Relaxed crystal structures

Zr2O4(CO2) (R-3m), relaxed in r2SCAN+rVV10:
{"group": "R-3m", "cell": {"a": 3.423, "c": 35.737}, "sites": [["Zr", "6c", 0, 0, 0.1241], ["C", "3a", 0, 0, 0], ["O", "6c", 0, 0, 0.0325], ["O", "6c", 0, 0, 0.1865], ["O", "6c", 0, 0, 0.4329]]}

Zr2O4(CO2) (P21/c), relaxed in r2SCAN+rVV10:
{"group": "P2_1/c", "cell": {"a": 15.293, "b": 5.266, "c": 5.284, "beta": 97.44}, "sites": [["Zr", "4e", 0.092, 0.0383, 0.2031], ["Zr", "4e", 0.2407, 0.9647, 0.7784], ["C", "4e", 0.3853, 0.5304, 0.6129], ["O", "4e", 0.0247, 0.342, 0.3343], ["O", "4e", 0.1494, 0.752, 0.4629], ["O", "4e", 0.1833, 0.2366, 0.5078], ["O", "4e", 0.302, 0.6372, 0.6646], ["O", "4e", 0.3644, 0.4032, 0.3984], ["O", "4e", 0.4516, 0.5655, 0.7469]]}

Zr2O4(CO2) (C2/m), relaxed in r2SCAN+rVV10:
{"group": "C2/m", "cell": {"a": 17.196, "b": 3.463, "c": 8.108, "beta": 107.89}, "sites": [["Zr", "4i", 0.9299, 0, 0.1284], ["Zr", "4i", 0.6102, 0, 0.2569], ["C", "4i", 0.1855, 0, 0.6141], ["O", "4i", 0.0577, 0, 0.1334], ["O", "4i", 0.4892, 0, 0.269], ["O", "4i", 0.6302, 0, 0.0186], ["O", "4i", 0.1349, 0, 0.4549], ["O", "4i", 0.1566, 0, 0.7395], ["O", "4i", 0.2614, 0, 0.6379]]}

Zr2O4(CO2) (P-1), relaxed in r2SCAN+rVV10:
{"group": "P-1", "cell": {"a": 3.645, "b": 3.538, "c": 67.937, "alpha": 89.79, "beta": 87.21, "gamma": 90.14}, "sites": [["Zr", "2i", 0.2323, 0.2486, 0.0193], ["Zr", "2i", 0.6979, 0.7458, 0.0574], ["Zr", "2i", 0.1626, 0.2429, 0.0961], ["Zr", "2i", 0.6281, 0.7401, 0.1341], ["Zr", "2i", 0.093, 0.2372, 0.1729], ["Zr", "2i", 0.5584, 0.7344, 0.211], ["Zr", "2i", 0.023, 0.2316, 0.25], ["Zr", "2i", 0.4875, 0.7272, 0.2885], ["O", "2i", 0.2465, 0.7497, 0.0038], ["O", "2i", 0.2115, 0.7469, 0.0424], ["O", "2i", 0.1766, 0.744, 0.0805], ["O", "2i", 0.1417, 0.7412, 0.1191], ["O", "2i", 0.1068, 0.7383, 0.1574], ["O", "2i", 0.0718, 0.7355, 0.1962], ["O", "2i", 0.0361, 0.7327, 0.235], ["O", "2i", -0.0001, 0.7298, 0.2749], ["O", "2i", 0.7187, 0.2475, 0.0344], ["O", "2i", 0.6836, 0.2446, 0.0729], ["O", "2i", 0.649, 0.2418, 0.1111], ["O", "2i", 0.6139, 0.2389, 0.1496], ["O", "2i", 0.5795, 0.2361, 0.1877], ["O", "2i", 0.544, 0.2333, 0.2262], ["O", "2i", 0.5102, 0.2311, 0.2641], ["O", "2i", 0.4673, 0.2275, 0.3026], ["C", "2i", 1.1011, 0.9386, 0.3348], ["O", "2i", 0.9485, 0.749, 0.3238], ["O", "2i", 0.2503, 0.1164, 0.3463], ["C", "2i", 0.5402, 0.438, 0.382], ["O", "2i", 0.7307, 0.6167, 0.3714], ["O", "2i", 0.3495, 0.2592, 0.3926], ["C", "2i", 0.9982, 0.9344, 0.4288], ["O", "2i", 0.8263, 0.7572, 0.4182], ["O", "2i", 0.1701, 0.1115, 0.4393], ["C", "2i", 0.4571, 0.4322, 0.4757], ["O", "2i", 0.6463, 0.6092, 0.4649], ["O", "2i", 0.2684, 0.2558, 0.4865]]}

Zr2O4(CO2) (P-1), relaxed in r2SCAN+rVV10:
{"group": "P-1", "cell": {"a": 31.948, "b": 5.174, "c": 5.323, "alpha": 90.08, "beta": 93, "gamma": 90.09}, "sites": [["Zr", "2i", 0.0441, 0.0419, 0.1796], ["Zr", "2i", 0.044, 0.4587, 0.6799], ["Zr", "2i", 0.1156, 0.9596, 0.7085], ["Zr", "2i", 0.1163, 0.5414, 0.21], ["Zr", "2i", 0.203, 0.0464, 0.0725], ["Zr", "2i", 0.204, 0.4644, 0.5838], ["Zr", "2i", 0.2793, 0.9574, 0.579], ["Zr", "2i", 0.2777, 0.5356, 0.1245], ["O", "2i", 0.0102, 0.3248, 0.3436], ["O", "2i", 0.0104, 0.1751, 0.8436], ["O", "2i", 0.0725, 0.7554, 0.4269], ["O", "2i", 0.0722, 0.7454, 0.9273], ["O", "2i", 0.0875, 0.2457, 0.4627], ["O", "2i", 0.0877, 0.2555, 0.9634], ["O", "2i", 0.1513, 0.696, 0.531], ["O", "2i", 0.1512, 0.8049, 0.0264], ["O", "2i", 0.1689, 0.3113, 0.2526], ["O", "2i", 0.1682, 0.1936, 0.7483], ["O", "2i", 0.2325, 0.7535, 0.3014], ["O", "2i", 0.2377, 0.7557, 0.8043], ["O", "2i", 0.2463, 0.2499, 0.3712], ["O", "2i", 0.2445, 0.2671, 0.876], ["O", "2i", 0.3083, 0.6747, 0.4332], ["C", "2i", 0.3213, 0.0868, 1.001], ["O", "2i", 0.324, 0.2348, 0.8104], ["O", "2i", 0.3196, 0.1789, 0.222], ["O", "2i", 0.3139, 0.8437, 0.9492], ["C", "2i", 0.4097, -0.0058, 0.4715], ["O", "2i", 0.3914, 0.8903, 0.6241], ["O", "2i", 0.4279, 0.0992, 0.3181], ["C", "2i", 0.4105, 0.494, -0.0317], ["O", "2i", 0.3903, 0.5956, 0.1139], ["O", "2i", 0.4306, 0.39, 0.8237], ["C", "1d", 0.5, 0, 0], ["O", "2i", 0.5199, 0.1141, 0.1512], ["C", "1h", 0.5, 0.5, 0.5], ["O", "2i", 0.5211, 0.3903, 0.648]]}

Zr2O4(CO2) (P-1), relaxed in r2SCAN+rVV10:
{"group": "P-1", "cell": {"a": 5.097, "b": 5.245, "c": 33.493, "alpha": 87.34, "beta": 95.28, "gamma": 89.83}, "sites": [["Zr", "2i", 0.2636, 0.4491, 0.033], ["Zr", "2i", 0.7046, 0.9455, 0.0454], ["Zr", "2i", 0.2307, 0.0089, 0.1113], ["Zr", "2i", 0.6725, 0.504, 0.1236], ["Zr", "2i", 0.2003, 0.4053, 0.1898], ["Zr", "2i", 0.6408, 0.8977, 0.2017], ["Zr", "2i", 0.1559, -0.0212, 0.2685], ["Zr", "2i", 0.6258, 0.4502, 0.2786], ["O", "2i", 0.5523, 0.24, 0.003], ["O", "2i", 0.9124, 0.6446, 0.0263], ["O", "2i", 0.0554, 0.1371, 0.052], ["O", "2i", 0.4162, 0.7185, 0.0753], ["O", "2i", 0.5196, 0.2349, 0.0813], ["O", "2i", 0.88, 0.8175, 0.1047], ["O", "2i", 0.0249, 0.3113, 0.1302], ["O", "2i", 0.384, 0.7141, 0.1537], ["O", "2i", 0.4888, 0.1941, 0.1597], ["O", "2i", 0.8476, 0.5962, 0.1828], ["O", "2i", -0.0028, 0.0869, 0.2079], ["O", "2i", 0.3589, 0.6703, 0.2324], ["O", "2i", 0.4595, 0.1898, 0.2381], ["O", "2i", 0.8274, 0.7688, 0.2601], ["O", "2i", -0.0265, 0.2879, 0.2829], ["C", "2i", 0.5839, 0.91, 0.3258], ["O", "2i", 0.479, 0.1386, 0.3168], ["O", "2i", 0.418, 0.728, 0.3113], ["O", "2i", 0.8008, 0.8602, 0.3421], ["C", "2i", -0.062, 0.5241, 0.4092], ["O", "2i", 0.8618, 0.665, 0.4313], ["O", "2i", 0.0126, 0.3811, 0.3873], ["C", "2i", 0.4383, 0.0275, 0.4136], ["O", "2i", 0.5488, 0.1814, 0.4323], ["O", "2i", 0.3296, 0.8745, 0.3945], ["C", "1b", 0, 0, 0.5], ["O", "2i", 0.9146, 0.8463, 0.5211], ["C", "1h", 0.5, 0.5, 0.5], ["O", "2i", 0.6122, 0.3409, 0.5199]]}

Zr2O4(CO2) (P-1), relaxed in r2SCAN+rVV10:
{"group": "P-1", "cell": {"a": 5.061, "b": 5.297, "c": 8.506, "alpha": 105.22, "beta": 70.48, "gamma": 90.26}, "sites": [["Zr", "2i", 0.1701, 0.105, 0.1328], ["Zr", "2i", 0.6157, 0.6112, 0.1855], ["C", "2i", 0.3111, 0.1988, 0.42], ["O", "2i", 0.5537, 0.2636, 0.0008], ["O", "2i", 0.8096, 0.9411, 0.1369], ["O", "2i", 0.9762, 0.4482, 0.1556], ["O", "2i", 0.2975, 0.3783, 0.341], ["O", "2i", 0.2479, 0.9693, 0.3431], ["O", "2i", 0.3751, 0.2429, 0.551]]}

Zr2O4(CO2) (P-1), relaxed in r2SCAN+rVV10:
{"group": "P-1", "cell": {"a": 5.083, "b": 5.27, "c": 33.41, "alpha": 91.29, "beta": 92.11, "gamma": 89.99}, "sites": [["Zr", "2i", 0.2521, 0.464, 0.0328], ["Zr", "2i", 0.6889, 0.9661, 0.0451], ["Zr", "2i", 0.193, 0.0571, 0.1107], ["Zr", "2i", 0.6319, 0.5564, 0.1226], ["Zr", "2i", 0.1366, 0.4886, 0.1883], ["Zr", "2i", 0.5772, -0.0114, 0.1997], ["Zr", "2i", 0.0767, 0.0915, 0.2637], ["Zr", "2i", 0.5375, 0.5769, 0.2766], ["O", "2i", 0.5516, 0.2405, 0.0027], ["O", "2i", 0.9, 0.6505, 0.027], ["O", "2i", 0.0415, 0.1534, 0.0509], ["O", "2i", 0.39, 0.7511, 0.0752], ["O", "2i", 0.4933, 0.2715, 0.0803], ["O", "2i", 0.8398, 0.8716, 0.1052], ["O", "2i", 0.9881, 0.3787, 0.1278], ["O", "2i", 0.3334, 0.7811, 0.1531], ["O", "2i", 0.4374, 0.2614, 0.1576], ["O", "2i", 0.7804, 0.6635, 0.183], ["O", "2i", 0.9418, 0.1556, 0.2022], ["O", "2i", 0.284, 0.772, 0.2315], ["O", "2i", 0.3854, 0.2978, 0.2346], ["O", "2i", 0.7352, 0.8994, 0.2605], ["O", "2i", 0.8786, 0.4143, 0.2723], ["C", "2i", 0.4304, 0.0808, 0.3282], ["O", "2i", 0.3304, 0.2902, 0.3115], ["O", "2i", 0.3075, 0.8757, 0.3112], ["O", "2i", 0.6042, 0.0788, 0.3535], ["C", "2i", 0.8966, 0.4988, 0.3649], ["O", "2i", 0.7413, 0.6007, 0.3443], ["O", "2i", 0.0545, 0.4072, 0.3855], ["C", "2i", 0.9951, 0.069, 0.4514], ["O", "2i", 0.0671, 0.23, 0.4735], ["O", "2i", 0.9236, 0.9074, 0.4295], ["C", "2i", 0.4948, 0.5796, 0.4528], ["O", "2i", 0.4229, 0.7386, 0.4744], ["O", "2i", 0.5667, 0.4207, 0.4312]]}

ZrO(CO3) (P21/c), relaxed in r2SCAN+rVV10:
{"group": "P2_1/c", "cell": {"a": 5.08, "b": 5.428, "c": 11.456, "beta": 112.1}, "sites": [["Zr", "4e", 0.2143, 0.7676, 0.7127], ["C", "4e", 0.7049, 0.7512, 0.9269], ["O", "4e", 0.5941, 0.952, 0.8643], ["O", "4e", 0.5635, 0.5545, 0.8767], ["O", "4e", 0.9234, 0.7537, 0.0238], ["O", "4e", 0.0369, 0.0787, 0.7335]]}

Zr2O4(CO2) (P-1), relaxed in r2SCAN+rVV10:
{"group": "P-1", "cell": {"a": 5.035, "b": 5.273, "c": 17.283, "alpha": 84.45, "beta": 100.54, "gamma": 89.82}, "sites": [["Zr", "2i", 0.2877, 0.4412, 0.066], ["Zr", "2i", 0.7368, 0.929, 0.088], ["Zr", "2i", 0.2996, 0.9867, 0.2202], ["Zr", "2i", 0.7729, 0.4577, 0.2394], ["O", "2i", 0.5565, 0.2383, 0.0053], ["O", "2i", 0.9244, 0.6244, 0.0533], ["O", "2i", 0.1018, 0.1094, 0.0988], ["O", "2i", 0.4736, 0.6911, 0.1501], ["O", "2i", 0.5822, 0.2103, 0.1596], ["O", "2i", 0.9613, 0.785, 0.2038], ["O", "2i", 0.1279, 0.299, 0.2454], ["C", "2i", 0.7699, 0.907, 0.3327], ["O", "2i", 0.6493, 0.1332, 0.3138], ["O", "2i", 0.597, 0.7254, 0.3062], ["O", "2i", 1.0032, 0.862, 0.3638], ["C", "1g", 0, 0.5, 0.5], ["O", "2i", 1.0957, 0.6355, 0.546], ["C", "1f", 0.5, 0, 0.5], ["O", "2i", 0.4409, 0.1716, 0.531]]}

Zr2O4(CO2) (P-1), relaxed in r2SCAN+rVV10:
{"group": "P-1", "cell": {"a": 3.846, "b": 3.451, "c": 67.916, "alpha": 89.81, "beta": 89.36, "gamma": 90.17}, "sites": [["Zr", "2i", 0.4123, 0.2483, 0.0209], ["Zr", "2i", 0.8993, 0.7455, 0.0568], ["Zr", "2i", 0.7238, 0.2421, 0.0985], ["Zr", "2i", 0.2109, 0.7394, 0.1344], ["Zr", "2i", 0.0349, 0.2359, 0.1761], ["Zr", "2i", 0.5222, 0.7331, 0.2121], ["Zr", "2i", 0.3425, 0.2296, 0.2539], ["Zr", "2i", 0.8311, 0.7263, 0.2902], ["O", "2i", 0.2856, 0.749, 0.006], ["O", "2i", 0.9, 0.2472, 0.0339], ["O", "2i", 0.4116, 0.7466, 0.0437], ["O", "2i", 0.026, 0.2448, 0.0717], ["O", "2i", 0.5972, 0.7428, 0.0836], ["O", "2i", 0.2116, 0.241, 0.1115], ["O", "2i", 0.7231, 0.7404, 0.1214], ["O", "2i", 0.3372, 0.2386, 0.1493], ["O", "2i", 0.9091, 0.7366, 0.1612], ["O", "2i", 0.5226, 0.2348, 0.1891], ["O", "2i", 0.0338, 0.7342, 0.1991], ["O", "2i", 0.6452, 0.2324, 0.2268], ["O", "2i", 0.2236, 0.7303, 0.2393], ["O", "2i", 0.8302, 0.2286, 0.2662], ["O", "2i", 0.3333, 0.7276, 0.2782], ["O", "2i", 0.8224, 0.2261, 0.305], ["C", "2i", 0.4855, 0.9294, 0.3378], ["O", "2i", 0.3201, 0.7492, 0.3268], ["O", "2i", 0.6491, 0.1014, 0.349], ["C", "2i", 0.9617, 0.4315, 0.384], ["O", "2i", 0.1473, 0.6035, 0.3736], ["O", "2i", 0.7759, 0.2595, 0.3944], ["C", "2i", 0.453, 0.9285, 0.4299], ["O", "2i", 0.2708, 0.7577, 0.4196], ["O", "2i", 0.6351, 0.0994, 0.4403], ["C", "2i", 0.9458, 0.4256, 0.476], ["O", "2i", 0.1295, 0.5967, 0.4654], ["O", "2i", 0.7626, 0.2551, 0.4866]]}

Zr2O4(CO2) (P21/c), relaxed in r2SCAN+rVV10:
{"group": "P2_1/c", "cell": {"a": 10.734, "b": 3.928, "c": 10.619, "beta": 118.26}, "sites": [["Zr", "4e", 0.0915, 0.0711, 0.4073], ["Zr", "4e", 0.2725, 0.5813, 0.2853], ["C", "4e", 0.4053, 0.1627, 0.1013], ["O", "4e", 0.0805, 0.5818, 0.3284], ["O", "4e", 0.1005, 0.6675, 0.0898], ["O", "4e", 0.239, 0.089, 0.3256], ["O", "4e", 0.2979, 0.1953, 0.6078], ["O", "4e", 0.3813, 0.5848, 0.5166], ["O", "4e", 0.471, 0.7268, 0.8202]]}
